Crystal record: CuGeNO (Pmmn)

This crystal was derived from LiTiNO (Pmmn; itself a constructed crystal) by replacing Ti by Ge, then replacing Li by Cu.

Structure relaxed by r2SCAN in our DFT code. Relaxed separately: the hybrid HSE06 (our DFT code), PBEsol (our DFT code) and the hybrid r2SCANh+SOC (our DFT code).

Computing times, on virtual CPUs of a shared AMD EPYC server
Method | k-points | One run
r2SCAN (our DFT code) | 12×9×6 | 84 s on 1 CPU
PBEsol (our DFT code) | 12×9×6 | 61 s on 1 CPU
SCAN (VASP) | 12×9×6 | not given
mTASK (VASP) | 12×9×6 | not given
r2SCANh+SOC (our DFT code) | 5×4×3 | 3.7 min on 2 CPUs
HSE06 (our DFT code) | 11×9×6 | 54 s on 6 CPUs
RPA@r2SCAN (VASP) | n/a | not given
One run is the wall time to compute the 8-atom cell from scratch, at fixed geometry with those k-points, plus any analysis of its bands, orbitals and charges, which differs between methods. Semilocal runs correct the energies, forces and stresses of r2SCANh+SOC (our DFT code) for a coarse k-mesh, and a single run's time leaves them out. The RPA's time for a cell covers about twenty starts of its program, on the primitive cell and several k-meshes, which count as one run.

The cell's proportions changed by 30% as it relaxed. A machine-learned potential finds that this structure, once disturbed, distorts and gains at least 42 meV per atom. r2SCANh is a global hybrid on r2SCAN.

The crystal is orthorhombic (Pmmn). Its primitive cell in POSCAR format:
CuGeNO
1.0
2.9463 0 0
0 3.7968 0
0 0 7.3693
Cu N O Ge
2 2 2 2
Direct
0 0 0.1145
0.5 0.5 0.8855
0 0.5 0.5711
0.5 0 0.4289
0 0.5 0.2008
0.5 0 0.7992
0 0 0.6125
0.5 0.5 0.3875

Ge has 4 N at 1.92 to 2.00 and 2 O at 2.02 Å.

Property | Method and value
Band gap (eV) | r2SCAN gives 0.32, HSE06 gives 1.19, PBEsol gives 0.00, r2SCANh+SOC gives 1.08
Formation energy (eV/atom) | r2SCAN gives −0.261, HSE06 gives −0.223, PBEsol gives −0.250
Volume per atom (Å³) | r2SCAN gives 10.30, HSE06 gives 10.31, PBEsol gives 10.25, r2SCANh+SOC gives 10.16
Harmonic-mean electron mass (m_e) | r2SCAN gives 0.297, HSE06 gives 0.300
Highest TO phonon at Γ (cm⁻¹) | r2SCAN gives 927, HSE06 gives 912, PBEsol gives 908

In r2SCAN the gap is nearly direct; the valence edge is mainly Cu d.

At 0 K, r2SCAN finds no imaginary vibration at the zone centre, though PBEsol finds it unstable against strain. The RPA's numerical error is about 5 meV per atom in a crystal with a clear gap and 15 in one without, or at times three times that, so it doesn't resolve smaller differences. In RPA@r2SCAN (VASP), at the r2SCAN geometry, this crystal's formation energy from the elements is −0.317 eV/atom.